Relaxed structures: P-3m1 La2O3(0001) on R-3m NaErS2(0001)

2 cells of La2O3(0001) on 2 of NaErS2(0001), with [11-20] along [11-20]; the film is strained by −0.3% and −0.3% in the plane and +0.6% along its normal. The learned potential PET-MAD placed the film on the substrate, for up to three pairs of terminations. DFT then relaxed up to 6 Å on each side of the interface, with the rest of the substrate held and the rest of the film rigid, and the same atoms of each slab alone.

The interface (6 Er, 12 La, 6 Na, 18 O and 12 S atoms), relaxed in r2SCAN+rVV10:
54
Lattice="-1.957 3.3896 0 -5.871 -3.3896 0 0 0 50.4" pbc="T T F"
Na -3.941 -0.016 6.659
S -1.965 -1.135 8.023
S -5.868 -1.126 8.077
Er -3.935 -2.272 9.611
Er -1.941 1.137 9.556
S -3.896 0.013 11.111
S -0.02 -0.011 11.114
Na -5.871 -1.13 12.894
Na -1.957 -1.13 12.894
S -3.914 -2.26 14.669
S -1.957 1.13 14.669
Er -3.914 0 16.167
Er 0 0 16.167
S -5.871 -1.13 17.664
S -1.957 -1.13 17.664
Na -3.914 -2.26 19.439
Na -1.957 1.13 19.439
S -3.918 -0.003 21.246
S -1.972 3.38 21.218
Er -5.903 -1.15 22.72
Er -3.908 2.262 22.744
S -5.908 1.108 24.184
S -1.952 1.132 24.271
Na -4.001 -0.051 25.58
O -3.817 2.314 27.166
O -5.58 -0.963 27.261
La -1.72 1.265 27.586
La -5.696 1.229 28.046
O -7.689 0.079 29.27
O -3.696 0.125 29.377
La -5.707 -1.037 30.836
La -3.703 2.38 30.782
O -5.702 1.226 31.433
O -1.759 1.243 31.505
O -5.687 -1.024 33.257
O -3.73 2.365 33.257
La -5.685 1.235 33.921
La -1.771 1.235 33.921
O -7.643 0.105 35.422
O -3.729 0.105 35.422
La -5.684 -1.024 36.922
La -3.727 2.366 36.922
O -5.683 1.236 37.587
O -1.769 1.236 37.587
O -5.684 -1.022 39.352
O -1.77 -1.022 39.352
La -5.687 1.235 40.029
La -1.773 1.235 40.029
O -5.682 -3.276 41.53
O -3.725 0.113 41.53
La -5.685 -1.022 43.068
La -1.771 -1.022 43.068
O -3.725 -2.151 43.705
O -1.768 1.239 43.705

The slab of R-3m NaErS2(0001) alone (6 Er, 6 Na and 12 S atoms), relaxed in r2SCAN+rVV10:
24
Lattice="-1.957 3.3896 0 -5.871 -3.3896 0 0 0 33.6" pbc="T T F"
Na -3.941 -0.016 7.293
S -5.868 -1.126 8.712
S -1.965 -1.135 8.657
Er -3.935 -2.272 10.245
Er -1.941 1.137 10.191
S -3.896 0.013 11.745
S -0.02 -0.011 11.749
Na -5.871 -1.13 13.528
Na -1.957 -1.13 13.528
S -3.914 -2.26 15.304
S -1.957 1.13 15.304
Er -3.914 0 16.801
Er 0 0 16.801
S -5.871 -1.13 18.298
S -1.957 -1.13 18.298
Na -3.914 -2.26 20.074
Na -1.957 1.13 20.074
S -5.853 -3.38 21.865
S -3.931 -0.01 21.865
Er -3.894 2.271 23.34
Er -5.893 -1.143 23.384
S -1.959 1.128 24.837
S -3.912 -2.259 24.887
Na -3.888 0.015 26.25

The strained slab of P-3m1 La2O3(0001) alone (12 La and 18 O atoms), relaxed in r2SCAN+rVV10:
30
Lattice="-1.957 3.3896 0 -5.871 -3.3896 0 0 0 30.24" pbc="T T F"
O -5.703 -1.036 6.881
O -3.746 2.353 6.881
La -5.704 1.223 7.497
La -1.79 1.223 7.497
O -7.66 0.094 9.011
O -3.746 0.094 9.011
La -5.704 -1.036 10.505
La -3.747 2.353 10.505
O -5.704 1.224 11.169
O -1.79 1.224 11.169
O -5.705 -1.036 12.954
O -3.748 2.354 12.954
La -5.704 1.224 13.618
La -1.789 1.224 13.618
O -7.662 0.093 15.119
O -3.748 0.093 15.119
La -5.702 -1.035 16.619
La -3.745 2.354 16.619
O -5.702 1.224 17.284
O -1.787 1.224 17.284
O -5.702 -1.034 19.049
O -3.745 2.356 19.049
La -5.705 1.223 19.726
La -1.791 1.223 19.726
O -5.7 -3.288 21.227
O -3.743 0.102 21.227
La -5.703 -1.034 22.765
La -3.746 2.356 22.765
O -5.7 1.227 23.403
O -1.786 1.227 23.403
